Relaxed structures: Pnma Co2Si(101) on Fm-3m YSb(100)

5 cells of Co2Si(101) on 8 of YSb(100), with [10-1] along [011]; the film is strained by +3.4% and −4.3% in the plane and +0.9% along its normal. The learned potential PET-MAD placed the film on the substrate, for up to three pairs of terminations. DFT then relaxed up to 6 Å on each side of the interface, with the rest of the substrate held and the rest of the film rigid, and the same atoms of each slab alone.

The interface (120 Co, 32 Sb, 60 Si and 32 Y atoms), relaxed in r2SCAN+rVV10:
244
Lattice="8.7574 0 0 0 17.5147 0 0 0 35.84" pbc="T T F"
Sb 4.376 0.008 6.545
Sb 8.755 0.008 6.545
Sb 4.376 4.386 6.545
Sb 8.755 4.386 6.545
Sb 4.376 8.765 6.545
Sb 8.755 8.765 6.545
Sb 4.376 13.144 6.545
Sb 8.755 13.144 6.545
Y 2.186 2.198 6.794
Y 6.564 2.198 6.794
Y 2.186 6.577 6.794
Y 6.564 6.577 6.794
Y 2.186 10.955 6.794
Y 6.564 10.955 6.794
Y 2.186 15.334 6.794
Y 6.564 15.334 6.794
Y 0.001 0.006 9.703
Y 4.379 0.006 9.703
Y 0.001 4.385 9.703
Y 4.379 4.385 9.703
Y 0.001 8.764 9.703
Y 4.379 8.764 9.703
Y 0.001 13.142 9.703
Y 4.379 13.142 9.703
Sb 2.188 2.196 9.783
Sb 6.567 2.196 9.783
Sb 2.188 6.575 9.783
Sb 6.567 6.575 9.783
Sb 2.188 10.953 9.783
Sb 6.567 10.953 9.783
Sb 2.188 15.332 9.783
Sb 6.567 15.332 9.783
Sb 4.345 0.014 12.731
Sb 4.395 4.402 12.722
Sb 4.397 8.747 12.72
Sb 4.346 13.134 12.73
Sb 8.754 0.007 12.786
Y 6.607 6.574 12.848
Sb 8.755 13.141 12.79
Y 6.564 15.331 12.829
Y 2.165 2.209 12.869
Y 6.588 2.195 12.859
Y 2.175 6.575 12.871
Y 2.166 10.939 12.868
Y 6.589 10.954 12.858
Y 2.156 15.332 12.863
Sb 0.011 4.402 12.972
Sb 0.011 8.747 12.977
Y 4.458 4.293 15.678
Y 4.468 8.85 15.673
Y 4.409 13.2 15.703
Y 4.413 17.465 15.705
Sb 6.601 15.327 15.847
Y 8.64 0.058 15.863
Y 8.653 13.083 15.873
Sb 2.195 2.132 15.991
Sb 6.592 2.176 15.951
Sb 2.21 11.008 15.99
Sb 6.591 10.977 15.958
Sb 2.455 6.576 16.105
Sb 2.022 15.336 16.123
Sb 6.528 6.574 16.159
Y 0.061 4.509 16.305
Y 0.062 8.647 16.321
Co 3.43 1.362 18.141
Co 3.32 4.814 18.114
Co 3.318 8.367 18.108
Co 3.426 11.832 18.142
Co 1.36 2.972 18.225
Co 1.358 10.211 18.227
Co 1.452 13.674 18.171
Co 3.479 15.348 18.165
Co 1.458 17.032 18.164
Si 4.799 3.086 18.323
Co 6.166 4.915 18.342
Co 1.301 6.591 18.267
Si 4.646 6.591 18.305
Co 6.164 8.268 18.333
Si 4.791 10.099 18.315
Co 6.227 1.295 18.388
Co 6.224 11.884 18.388
Si 4.78 13.601 18.421
Co 6.233 15.358 18.387
Si 4.771 17.103 18.424
Si 7.9 3.055 18.778
Si 7.896 6.59 18.778
Si 7.901 10.132 18.779
Si 7.985 13.611 18.789
Si 7.993 17.091 18.791
Si 1.458 4.8 19.526
Si 1.459 8.383 19.525
Si 1.557 1.28 19.576
Si 1.553 11.907 19.574
Si 1.562 15.353 19.583
Co 3.197 10.079 19.948
Co 3.196 3.105 19.951
Co 3.155 6.593 19.972
Co 3.204 13.597 19.989
Co 3.204 17.105 19.992
Co 6.021 3.12 20.233
Co 7.841 4.836 20.241
Co 7.842 8.35 20.235
Co 6.017 10.062 20.228
Co 7.856 1.328 20.268
Co 5.98 6.593 20.264
Co 7.855 11.858 20.268
Co 6.054 13.6 20.286
Co 7.865 15.351 20.269
Co 6.052 17.101 20.288
Si 4.594 1.35 20.387
Si 4.563 4.853 20.405
Si 4.561 8.332 20.407
Si 4.595 11.835 20.384
Si 4.598 15.35 20.423
Co 0.794 3.065 20.758
Co 0.78 6.593 20.763
Co 0.795 10.121 20.757
Co 0.797 13.608 20.765
Co 0.798 17.094 20.765
Co 2.572 1.341 21.64
Co 2.532 4.84 21.612
Co 2.531 8.347 21.613
Co 2.572 11.845 21.638
Co 2.573 15.351 21.655
Si 7.562 3.094 21.986
Si 7.543 6.593 21.97
Si 7.56 10.092 21.982
Si 7.574 13.595 22.023
Si 7.574 17.105 22.023
Co 6.143 1.345 22.103
Co 4.279 3.097 22.133
Co 6.139 4.837 22.111
Co 4.264 6.593 22.142
Co 6.14 8.346 22.111
Co 4.278 10.089 22.133
Co 6.142 11.838 22.102
Co 4.295 13.595 22.143
Co 6.154 15.348 22.121
Co 4.295 17.105 22.144
Co 0.156 1.345 22.482
Co 0.144 4.846 22.468
Co 0.142 8.342 22.467
Co 0.156 11.842 22.481
Co 0.16 15.351 22.485
Si 1.875 3.095 22.811
Si 1.874 6.594 22.806
Si 1.875 10.094 22.811
Si 1.88 13.596 22.817
Si 1.88 17.106 22.818
Si 4.283 1.339 23.543
Si 4.283 4.841 23.543
Si 4.283 8.344 23.543
Si 4.283 11.847 23.543
Si 4.283 15.35 23.543
Co 6.016 3.085 23.882
Co 6.016 6.588 23.882
Co 6.016 10.091 23.882
Co 6.016 13.594 23.882
Co 6.016 17.097 23.882
Co 1.9 1.341 24.231
Co 0.018 3.092 24.236
Co 1.9 4.844 24.231
Co 0.018 6.595 24.236
Co 1.9 8.347 24.231
Co 0.018 10.098 24.236
Co 1.9 11.85 24.231
Co 0.018 13.601 24.236
Co 1.9 15.352 24.231
Co 0.018 17.104 24.236
Si 7.371 1.337 24.352
Si 7.371 4.84 24.352
Si 7.371 8.343 24.352
Si 7.371 11.846 24.352
Si 7.371 15.349 24.352
Co 3.639 3.09 24.757
Co 3.639 6.593 24.757
Co 3.639 10.096 24.757
Co 3.639 13.599 24.757
Co 3.639 17.102 24.757
Co 5.347 1.339 25.586
Co 5.347 4.843 25.586
Co 5.347 8.345 25.586
Co 5.347 11.848 25.586
Co 5.347 15.351 25.586
Si 1.608 3.091 25.953
Co 7.098 3.089 26.037
Si 1.608 6.594 25.953
Co 7.098 6.592 26.037
Si 1.608 10.097 25.953
Co 7.098 10.095 26.037
Si 1.608 13.6 25.953
Co 7.098 13.598 26.037
Si 1.608 17.103 25.953
Co 7.098 17.101 26.037
Co 0.209 1.339 26.078
Co 0.209 4.842 26.078
Co 0.209 8.345 26.078
Co 0.209 11.848 26.078
Co 0.209 15.351 26.078
Co 2.966 1.34 26.46
Co 2.966 4.843 26.46
Co 2.966 8.346 26.46
Co 2.966 11.849 26.46
Co 2.966 15.352 26.46
Si 4.68 3.091 26.835
Si 4.68 6.594 26.835
Si 4.68 10.097 26.835
Si 4.68 13.6 26.835
Si 4.68 17.103 26.835
Si 7.011 1.338 27.396
Si 7.011 4.841 27.396
Si 7.011 8.344 27.396
Si 7.011 11.847 27.396
Si 7.011 15.35 27.396
Co 0.007 3.092 27.858
Co 0.007 6.595 27.858
Co 0.007 10.098 27.858
Co 0.007 13.601 27.858
Co 0.007 17.104 27.858
Co 4.722 1.34 28.191
Co 2.745 3.092 28.158
Co 4.722 4.843 28.191
Co 2.745 6.595 28.158
Co 4.722 8.346 28.191
Co 2.745 10.098 28.158
Co 4.722 11.849 28.191
Co 2.745 13.601 28.158
Co 4.722 15.352 28.191
Co 2.745 17.104 28.158
Si 1.344 1.34 28.277
Si 1.344 4.843 28.277
Si 1.344 8.346 28.277
Si 1.344 11.849 28.277
Si 1.344 15.352 28.277
Co 6.409 3.091 28.585
Co 6.409 6.593 28.585
Co 6.409 10.096 28.585
Co 6.409 13.599 28.585
Co 6.409 17.102 28.585
Co 8.034 1.342 29.345
Co 8.034 4.845 29.345
Co 8.034 8.348 29.345
Co 8.034 11.851 29.345
Co 8.034 15.354 29.345

The strained slab of Pnma Co2Si(101) alone (120 Co and 60 Si atoms), relaxed in r2SCAN+rVV10:
180
Lattice="8.7574 0 0 0 17.5147 0 0 0 25.6" pbc="T T F"
Co 3.442 1.339 7.248
Co 1.463 3.09 7.238
Si 4.797 3.09 7.175
Co 3.442 4.841 7.248
Co 1.463 6.593 7.238
Si 4.797 6.593 7.175
Co 3.442 8.344 7.248
Co 1.463 10.096 7.238
Si 4.797 10.096 7.175
Co 3.442 11.847 7.248
Co 1.463 13.599 7.238
Si 4.797 13.599 7.175
Co 3.442 15.35 7.248
Co 1.463 17.102 7.238
Si 4.797 17.102 7.175
Co 6.206 1.338 7.53
Co 6.206 4.841 7.53
Co 6.206 8.344 7.53
Co 6.206 11.847 7.53
Co 6.206 15.35 7.53
Si 7.983 3.09 7.837
Si 7.983 6.593 7.837
Si 7.982 10.096 7.837
Si 7.982 13.599 7.837
Si 7.983 17.102 7.837
Si 1.499 1.339 8.568
Si 1.499 4.842 8.568
Si 1.499 8.345 8.568
Si 1.499 11.848 8.568
Si 1.499 15.351 8.568
Co 3.22 3.09 8.946
Co 3.22 6.593 8.946
Co 3.22 10.096 8.946
Co 3.22 13.599 8.946
Co 3.22 17.102 8.946
Co 7.871 1.339 9.316
Co 6.053 3.09 9.285
Co 7.871 4.842 9.316
Co 6.053 6.593 9.285
Co 7.871 8.345 9.316
Co 6.053 10.096 9.285
Co 7.871 11.848 9.316
Co 6.053 13.598 9.285
Co 7.871 15.35 9.316
Co 6.053 17.102 9.285
Si 4.603 1.338 9.402
Si 4.603 4.841 9.402
Si 4.603 8.344 9.402
Si 4.603 11.847 9.402
Si 4.603 15.35 9.402
Co 0.812 3.09 9.804
Co 0.812 6.593 9.804
Co 0.812 10.096 9.804
Co 0.812 13.599 9.804
Co 0.812 17.102 9.804
Co 2.57 1.339 10.624
Co 2.57 4.842 10.624
Co 2.57 8.345 10.624
Co 2.57 11.848 10.624
Co 2.57 15.351 10.624
Si 7.576 3.09 11.026
Si 7.576 6.593 11.026
Si 7.576 10.096 11.026
Si 7.576 13.599 11.026
Si 7.576 17.102 11.026
Co 6.151 1.337 11.133
Co 4.292 3.09 11.135
Co 6.151 4.84 11.133
Co 4.292 6.593 11.135
Co 6.151 8.343 11.133
Co 4.292 10.096 11.135
Co 6.151 11.846 11.133
Co 4.292 13.599 11.135
Co 6.151 15.349 11.133
Co 4.292 17.102 11.135
Co 0.174 1.339 11.516
Co 0.174 4.842 11.516
Co 0.174 8.345 11.516
Co 0.174 11.848 11.516
Co 0.174 15.351 11.516
Si 1.907 3.091 11.834
Si 1.907 6.594 11.834
Si 1.907 10.097 11.834
Si 1.907 13.6 11.834
Si 1.907 17.103 11.834
Si 4.299 1.339 12.562
Si 4.299 4.842 12.562
Si 4.299 8.345 12.562
Si 4.299 11.848 12.562
Si 4.299 15.351 12.562
Co 6.032 3.086 12.901
Co 6.032 6.588 12.901
Co 6.032 10.091 12.901
Co 6.032 13.594 12.901
Co 6.032 17.097 12.901
Co 1.917 1.341 13.251
Co 0.035 3.092 13.256
Co 1.917 4.844 13.251
Co 0.035 6.595 13.256
Co 1.917 8.347 13.251
Co 0.035 10.098 13.256
Co 1.917 11.85 13.251
Co 0.035 13.601 13.256
Co 1.917 15.353 13.251
Co 0.035 17.104 13.256
Si 7.388 1.337 13.372
Si 7.388 4.84 13.372
Si 7.388 8.343 13.372
Si 7.388 11.846 13.372
Si 7.388 15.349 13.372
Co 3.655 3.09 13.777
Co 3.655 6.593 13.777
Co 3.655 10.096 13.777
Co 3.655 13.599 13.777
Co 3.655 17.102 13.777
Co 5.364 1.34 14.605
Co 5.364 4.843 14.605
Co 5.364 8.346 14.605
Co 5.364 11.849 14.605
Co 5.364 15.352 14.605
Si 1.624 3.091 14.973
Si 1.624 6.594 14.973
Si 1.624 10.097 14.973
Si 1.624 13.6 14.973
Si 1.624 17.103 14.973
Co 0.226 1.339 15.098
Co 7.115 3.089 15.056
Co 0.226 4.842 15.098
Co 7.115 6.592 15.056
Co 0.226 8.345 15.098
Co 7.115 10.095 15.056
Co 0.226 11.848 15.098
Co 7.115 13.598 15.056
Co 0.226 15.351 15.098
Co 7.115 17.101 15.056
Co 2.983 1.34 15.479
Co 2.983 4.843 15.479
Co 2.983 8.346 15.479
Co 2.983 11.849 15.479
Co 2.983 15.352 15.479
Si 4.697 3.092 15.854
Si 4.697 6.595 15.854
Si 4.697 10.098 15.854
Si 4.697 13.6 15.854
Si 4.697 17.103 15.854
Si 7.027 1.339 16.415
Si 7.027 4.841 16.415
Si 7.027 8.344 16.415
Si 7.027 11.847 16.415
Si 7.027 15.35 16.415
Co 0.024 3.092 16.878
Co 0.024 6.595 16.878
Co 0.024 10.098 16.878
Co 0.024 13.601 16.878
Co 0.024 17.104 16.878
Co 4.739 1.34 17.21
Co 2.762 3.092 17.177
Co 4.739 4.843 17.21
Co 2.762 6.595 17.177
Co 4.739 8.346 17.21
Co 2.762 10.098 17.177
Co 4.739 11.849 17.21
Co 2.762 13.601 17.177
Co 4.739 15.352 17.21
Co 2.762 17.104 17.177
Si 1.361 1.34 17.297
Si 1.361 4.843 17.297
Si 1.361 8.346 17.297
Si 1.361 11.849 17.297
Si 1.361 15.352 17.297
Co 6.425 3.091 17.604
Co 6.425 6.594 17.604
Co 6.425 10.097 17.604
Co 6.425 13.6 17.604
Co 6.425 17.102 17.604
Co 8.051 1.343 18.364
Co 8.051 4.846 18.364
Co 8.051 8.348 18.364
Co 8.051 11.851 18.364
Co 8.051 15.354 18.364
